Relaxed point defects in GeSiO4 (I-4)

Each is one defect in a periodic cell, named by the atoms that it adds and removes. Nearby atoms may have rearranged, and its site needn't be the most stable one. Unless it was free, the lattice is the bulk crystal's, which may come from another functional.

One interstitial K atom (Ge8KO32Si8, charge -1), loosely relaxed in r2SCAN:
49
Lattice="-9.928 0 0 0 -9.928 0 -4.964 -4.964 7.4371" pbc="T T T"
Ge -9.82 -5.02 0.07
O -4.519 -3.548 0.586
O -4.399 -8.551 0.753
O -9.231 -8.711 0.877
O -0.592 -1.392 0.871
O -5.742 -1.173 0.899
O -10.548 -6.351 1.002
O -5.583 -6.136 1.084
O -9.401 -3.798 1.25
Si -5.013 -2.434 1.645
Si -9.881 -7.577 1.833
Si -4.98 -7.442 1.78
K -2.603 -4.719 1.854
Si -9.934 -2.431 1.983
O -3.68 -1.968 2.393
O -8.647 -11.652 2.692
O -11.054 -8.263 2.716
O -6.105 -8.156 2.726
O -3.718 -6.981 2.708
O -6.098 -3.066 2.691
O -8.714 -6.936 2.751
O -11.086 -2.812 3.014
Ge -7.384 -12.361 3.679
Ge -12.371 -7.657 3.711
Ge -7.392 -7.53 3.734
Ge -2.66 -12.067 3.919
O -3.188 -3.901 4.383
O -12.979 -9.01 4.611
O -11.766 -6.238 4.555
O -8.053 -3.787 4.582
O -6.776 -6.173 4.656
O -6.772 -11.14 4.78
O -8.032 -8.784 4.772
Si -12.475 -4.99 5.362
Si -7.462 -4.971 5.511
O -10.878 -10.739 5.63
Si -7.405 -9.964 5.714
Si -12.34 -9.995 5.774
O -13.625 -5.678 6.295
O -8.701 -5.604 6.345
O -11.309 -4.302 6.263
O -13.639 -10.771 6.452
O -6.303 -4.351 6.464
O -6.176 -9.296 6.564
O -8.514 -10.514 6.73
O -11.821 -9.007 6.993
Ge -10.219 -9.935 7.183
Ge -4.946 -5.044 7.339
Ge -10.029 -4.925 7.278

One O vacancy (Ge8O31Si8, charge +1, atomic moments summing to 0.6 μB), loosely relaxed in r2SCAN:
47
Lattice="-9.928 0 0 0 -9.928 0 -4.964 -4.964 7.4371" pbc="T T T"
Ge -4.969 -4.98 0.028
Ge -0.181 -9.793 0.095
O -4.095 -8.627 0.949
O -0.725 -6.326 0.899
O -9.395 -3.645 0.932
O -5.565 -1.265 0.925
O -5.552 -6.317 1.004
O -4.282 -3.664 0.956
O -0.782 -1.241 1.003
Si -4.967 -2.476 1.827
Si -4.82 -7.485 1.852
Si -10.074 -7.433 1.881
Si -10.007 -2.457 1.862
O -8.53 -7.328 2.211
O -8.79 -11.723 2.694
O -6.196 -3.143 2.65
O -3.827 -11.761 2.787
O -5.944 -8.246 2.752
O -3.69 -6.763 2.777
O -11.16 -3.134 2.774
O -11.039 -7.97 3.018
Ge -7.37 -7.633 3.538
Ge -7.484 -2.497 3.638
Ge -2.524 -12.399 3.757
Ge -12.474 -7.396 3.924
O -6.953 -6.168 4.381
O -8.127 -8.817 4.567
O -8.167 -3.812 4.573
O -6.818 -11.171 4.664
O -11.772 -11.086 4.697
O -3.205 -8.759 4.779
O -13.077 -3.742 4.791
O -11.924 -6.159 5.016
Si -7.489 -5.026 5.4
Si -7.5 -9.979 5.52
Si -12.437 -9.954 5.64
Si -12.391 -4.807 5.79
O -6.202 -4.415 6.209
O -8.685 -10.597 6.424
O -6.329 -9.289 6.415
O -8.582 -5.665 6.403
O -11.08 -14.099 6.488
O -13.629 -10.642 6.511
O -11.285 -9.294 6.56
O -13.476 -5.219 6.949
Ge -9.808 -14.867 7.427
Ge -5.028 -9.919 7.382

One O vacancy (Ge8O31Si8, charge +2), loosely relaxed in r2SCAN:
47
Lattice="-9.928 0 0 0 -9.928 0 -4.964 -4.964 7.4371" pbc="T T T"
Ge -4.943 -5.019 0.144
Ge -9.768 -5.073 0.265
O -0.339 -1.377 0.463
O -5.696 -1.372 0.729
O -4.781 -8.587 0.925
O -4.232 -3.635 0.941
O -8.982 -3.68 0.979
O -5.751 -6.117 1.257
O -10.454 -6.101 1.519
Si -9.68 -2.366 1.624
Si -4.898 -2.386 1.723
Si -5.259 -7.471 1.971
O -8.567 -11.53 2.524
O -3.676 -11.51 2.455
O -10.941 -2.85 2.507
O -5.974 -2.967 2.784
O -11.074 -8.26 2.936
O -6.448 -8.06 2.92
O -3.958 -7.08 2.878
Si -10.359 -6.779 2.949
Ge -2.406 -2.326 3.41
Ge -7.369 -12.238 3.593
O -8.906 -6.613 3.596
Ge -2.672 -7.842 3.734
O -11.585 -6.201 4.082
O -3.026 -3.83 4.099
Ge -7.499 -7.492 4.176
O -8.065 -3.72 4.427
O -11.826 -11.168 4.675
O -6.823 -11.075 4.773
O -13.189 -8.869 4.983
Si -12.348 -4.991 5.002
O -6.626 -6.138 5.084
O -8.092 -8.739 5.206
O -13.587 -5.868 5.621
Si -7.495 -4.686 5.554
Si -12.412 -10.12 5.752
Si -7.403 -10.064 5.889
O -11.336 -4.449 6.114
O -6.136 -14.056 6.312
Ge -5.209 -5.631 6.35
O -11.172 -9.423 6.508
O -8.641 -5.32 6.462
O -13.516 -10.828 6.714
O -8.576 -10.786 6.751
O -6.164 -9.486 6.754
Ge -10.131 -4.93 7.296

One interstitial Ag atom (AgGe8O32Si8, charge -1), loosely relaxed in r2SCAN:
49
Lattice="-9.928 0 0 0 -9.928 0 -4.964 -4.964 7.4371" pbc="T T T"
Ge -9.845 -9.787 0.189
Ag -2.151 -2.778 0.242
O -5.422 -6.364 0.639
O -9.154 -8.266 0.712
O -4.217 -8.773 0.823
O -4.382 -3.691 0.815
O -5.732 -1.414 0.903
O -10.213 -5.785 0.977
O -10.473 -10.739 1.53
Si -4.839 -7.503 1.629
Si -9.728 -7.096 1.714
Si -5.255 -2.693 1.814
O -9.021 -3.089 2.011
O -6.038 -8.093 2.533
O -10.945 -7.842 2.51
O -3.673 -6.842 2.542
O -6.477 -3.474 2.478
Si -10.128 -2.026 2.582
O -8.558 -6.741 2.792
O -11.563 -2.73 2.9
O -4.229 -2.049 2.897
Ge -2.388 -7.526 3.525
Ge -7.879 -2.818 3.486
Ge -7.28 -7.567 3.645
O -9.352 -11.58 3.941
Ge -2.976 -12.444 4.017
O -2.893 -9.035 4.24
O -6.828 -11.526 4.268
O -7.849 -8.992 4.47
O -8.116 -4.131 4.68
O -3.31 -4.079 4.739
O -11.909 -6.402 4.8
O -6.627 -6.401 4.798
Si -7.125 -10.266 5.232
O -12.65 -11.368 5.362
Si -7.345 -5.18 5.605
Si -12.456 -9.771 5.658
Si -12.465 -5.157 5.667
O -5.66 -9.908 5.771
O -10.864 -9.476 5.951
O -11.141 -4.483 6.341
O -8.155 -10.547 6.501
O -6.219 -4.482 6.537
O -8.487 -5.905 6.585
O -13.527 -5.688 6.782
O -13.279 -9.253 6.924
Ge -9.695 -10.013 7.134
Ge -5.111 -9.232 7.399
Ge -9.894 -5.151 7.383

One interstitial Ag atom (AgGe8O32Si8, atomic moments summing to 0.7 μB), loosely relaxed in r2SCAN:
49
Lattice="-9.928 0 0 0 -9.928 0 -4.964 -4.964 7.4371" pbc="T T T"
Ge -9.835 -4.923 0.04
Ge -9.976 -9.943 0.141
O -4.387 -3.595 0.712
O -4.364 -8.605 0.869
O -5.638 -6.214 0.906
O -5.73 -1.281 0.874
O -9.301 -8.589 1.032
O -9.129 -3.611 0.959
O -10.552 -6.185 1.069
O -10.549 -1.321 1.157
Si -4.957 -2.43 1.719
Si -5.001 -7.428 1.774
Ag -2.518 -4.807 1.9
Si -9.931 -7.42 1.954
Si -9.742 -2.476 1.972
O -3.742 -1.738 2.525
O -8.501 -11.68 2.727
O -6.156 -8.06 2.711
O -3.779 -6.804 2.669
O -6.013 -3.155 2.718
O -11.137 -8.07 2.816
O -8.755 -6.776 2.862
O -10.735 -3.19 3.028
Ge -2.534 -2.704 3.499
Ge -7.265 -12.403 3.733
Ge -2.568 -7.499 3.762
Ge -7.41 -7.443 3.764
O -11.92 -11.258 4.526
O -3.286 -8.847 4.609
O -8.017 -8.796 4.692
O -11.919 -6.166 4.735
O -7.963 -3.778 4.665
O -6.624 -11.128 4.759
O -6.731 -6.176 4.768
O -3.321 -3.765 4.756
Si -12.49 -10.072 5.423
Si -7.361 -9.96 5.606
Si -7.441 -4.979 5.614
Si -12.559 -4.942 5.615
O -11.246 -9.358 6.21
O -11.334 -14.192 6.436
O -8.73 -5.616 6.366
O -13.589 -10.647 6.482
O -8.58 -10.631 6.457
O -6.36 -14.289 6.649
O -6.249 -9.27 6.574
O -13.671 -5.637 6.572
Ge -9.987 -9.941 7.259
Ge -10.015 -4.945 7.352

One O vacancy (Ge15O59Si15), relaxed in HSE06:
89
Lattice="10.054 5.027 0 5.027 -10.054 0 -7.5405 2.5135 -11.1833" pbc="T T T"
Ge 2.527 -2.528 -11.172
Ge 2.517 2.57 -11.138
Ge 7.457 -2.176 -10.918
O -3.103 -3.962 -10.354
O -3.084 1.156 -10.3
O 1.945 -3.854 -10.212
O -1.937 -1.302 -10.2
O 3.093 -1.189 -10.226
O 1.925 1.26 -10.166
O -1.862 3.788 -10.242
O 3.081 3.932 -10.23
O 1.917 6.388 -10.116
Si -2.614 -5.234 -9.486
Si -2.511 -0.035 -9.364
Si 2.582 -5.059 -9.335
Si 2.511 0.015 -9.313
Si 2.522 5.14 -9.3
O -1.201 -4.875 -8.804
O 3.78 -4.425 -8.454
O -1.299 0.582 -8.488
O 1.422 -5.692 -8.397
O -3.715 -0.597 -8.443
O 1.311 -0.593 -8.413
O 6.319 -0.628 -8.406
O 3.729 0.589 -8.412
O 1.368 4.5 -8.355
O 3.764 5.687 -8.408
Ge 0.002 -5.148 -7.579
Ge -0.015 0.01 -7.477
Ge 5.048 5.027 -7.457
Ge 5.048 -5.001 -7.426
Ge 5.018 -0.006 -7.429
O 0.389 -3.709 -6.709
O 4.424 -6.322 -6.496
O 9.472 -1.358 -6.526
O -0.642 -1.276 -6.501
O 0.572 1.321 -6.514
O 5.642 1.306 -6.489
O 4.442 3.708 -6.511
O 5.668 6.302 -6.461
O 5.566 -3.708 -6.399
O 4.417 -1.291 -6.441
Si -0.068 -2.547 -5.679
Si 10.072 -2.539 -5.591
Si -0.009 2.523 -5.599
Si 5.027 2.512 -5.593
Si 5.014 -2.476 -5.511
O 1.2 -2.045 -4.811
O 1.204 -6.946 -4.684
O 8.851 -3.124 -4.706
O 6.261 -1.876 -4.672
O -1.206 1.927 -4.692
O 3.809 1.908 -4.713
O 8.81 1.905 -4.734
O 1.208 3.114 -4.712
O 6.216 3.109 -4.675
O 3.842 -3.004 -4.535
Ge 2.504 -7.568 -3.717
Ge 2.419 -2.515 -3.678
Ge 7.571 -2.497 -3.723
Ge 2.516 2.53 -3.739
Ge 7.538 2.514 -3.724
O 8.162 -6.194 -2.817
O 1.863 -3.878 -2.765
O 11.961 -3.87 -2.788
O 8.208 -1.193 -2.778
O 6.96 1.191 -2.768
O 8.154 3.804 -2.751
O 3.078 -6.273 -2.721
O 6.965 -3.789 -2.742
O 1.905 1.276 -2.721
O 2.793 -1.221 -2.604
Si 7.56 -5.022 -1.88
Si 7.585 -0.003 -1.874
Si 2.492 -5.049 -1.844
Si 12.59 -5.037 -1.847
Si 2.445 0.102 -1.742
O 6.347 -5.652 -1.01
O 3.727 -4.442 -0.986
O 13.77 -4.401 -0.965
O 6.393 -0.636 -0.982
O 3.821 0.612 -1.046
O 8.769 0.615 -0.965
O 11.378 -5.634 -0.948
O 8.75 -4.455 -0.946
O 11.376 -0.582 -0.88
O 1.346 -0.196 -0.612
Ge 5.028 -5.085 -0.044
Ge 5.076 -0.024 -0.04
